Relaxed point defects in ZrHfTiN3 (P3112)

Each is one defect in a periodic cell, named by the atoms that it adds and removes. Nearby atoms may have rearranged, and its site needn't be the most stable one. Unless it was free, the lattice is the bulk crystal's, which may come from another functional.

One interstitial H atom (HHf18N54Ti18Zr18), relaxed in r2SCAN with the lattice free:
109
Lattice="0.0031 9.4817 0.0002 8.2122 -14.2199 -0.0002 13.6869 -23.7001 -15.5006" pbc="T T T"
Hf 20.955 -35.301 -15.496
Ti 21.026 -32.095 -15.476
Hf 18.228 -30.569 -15.496
Zr 20.998 -28.971 -15.496
Ti 18.308 -27.355 -15.486
Zr 18.264 -24.233 -15.497
Ti 15.57 -22.627 -15.48
N 19.167 -32.086 -14.21
N 19.169 -28.954 -14.202
N 16.42 -27.354 -14.217
N 19.163 -25.867 -14.205
N 16.422 -24.214 -14.212
N 13.683 -22.61 -14.202
N 16.421 -21.11 -14.218
N 13.698 -19.474 -14.218
N 13.69 -16.378 -14.207
Zr 17.327 -28.973 -12.925
Hf 17.365 -25.817 -12.924
Zr 14.591 -24.234 -12.913
Ti 17.299 -22.625 -12.941
Hf 14.631 -21.082 -12.922
Zr 11.848 -19.493 -12.923
Ti 14.547 -17.881 -12.935
Hf 11.891 -16.344 -12.914
Ti 11.813 -13.135 -12.919
N 18.236 -30.556 -11.629
N 18.293 -27.364 -11.629
N 15.5 -25.82 -11.629
N 18.213 -24.254 -11.625
N 15.561 -22.621 -11.632
N 12.765 -21.077 -11.629
N 15.476 -19.51 -11.631
N 12.824 -17.884 -11.628
N 12.736 -14.768 -11.633
Zr 16.42 -27.398 -10.34
Hf 16.427 -24.199 -10.342
Zr 13.682 -22.659 -10.338
Ti 16.426 -21.125 -10.325
Hf 13.69 -19.462 -10.34
Zr 10.946 -17.918 -10.344
Ti 13.689 -16.378 -10.321
Hf 10.953 -14.721 -10.337
Ti 10.952 -11.643 -10.326
N 14.612 -21.075 -9.051
N 14.56 -17.888 -9.051
N 9.161 -14.772 -9.052
N 9.135 -11.598 -9.05
N 9.083 -8.402 -9.051
N 14.64 -24.251 -9.047
N 11.902 -19.511 -9.049
N 11.873 -16.339 -9.048
N 11.818 -13.143 -9.049
Hf 12.752 -21.09 -7.762
Ti 12.83 -17.877 -7.778
Hf 10.014 -16.341 -7.76
Zr 12.779 -14.741 -7.757
Ti 10.091 -13.148 -7.77
Hf 7.27 -11.608 -7.762
Zr 10.042 -10.003 -7.768
Ti 7.342 -8.4 -7.776
Zr 7.307 -5.267 -7.752
N 13.689 -22.607 -6.465
N 13.685 -19.477 -6.474
N 10.954 -17.865 -6.473
N 13.69 -16.385 -6.464
N 10.951 -14.738 -6.466
N 8.215 -13.127 -6.478
N 10.952 -11.64 -6.473
N 8.208 -9.996 -6.477
N 8.216 -6.911 -6.474
Zr 11.865 -19.485 -5.182
Hf 11.888 -16.344 -5.172
Zr 9.116 -14.75 -5.18
Ti 11.82 -13.147 -5.172
Hf 9.145 -11.614 -5.186
Zr 6.383 -10.006 -5.173
Ti 9.069 -8.392 -5.17
Hf 6.416 -6.862 -5.177
Ti 6.359 -3.675 -5.155
N 9.976 -9.988 -4.045
N 10.036 -16.346 -3.874
N 10.09 -13.134 -3.875
N 7.296 -11.587 -3.875
N 7.349 -8.415 -3.875
N 4.548 -6.856 -3.877
N 7.267 -5.293 -3.882
N 4.598 -3.664 -3.878
N 4.529 -0.55 -3.88
Zr 8.211 -13.183 -2.593
Hf 8.243 -9.983 -2.581
Zr 5.482 -8.434 -2.588
Ti 8.209 -6.886 -2.617
Hf 5.481 -5.239 -2.589
Zr 2.733 -3.719 -2.577
Ti 5.482 -2.161 -2.608
Hf 2.737 -0.501 -2.588
Ti 2.718 2.623 -2.587
H 1.892 4.131 -1.982
N 9.163 -14.769 -1.292
N 6.439 -10.03 -1.303
N 9.018 -8.318 -1.267
N 6.404 -6.856 -1.292
N 6.35 -3.661 -1.291
N 3.659 -2.123 -1.3
N 3.604 1.086 -1.303
N 9.074 -11.71 -1.227
N 3.82 -5.252 -1.219
Hf 1.8 -2.12 0.001
Zr 1.835 4.21 -0.031
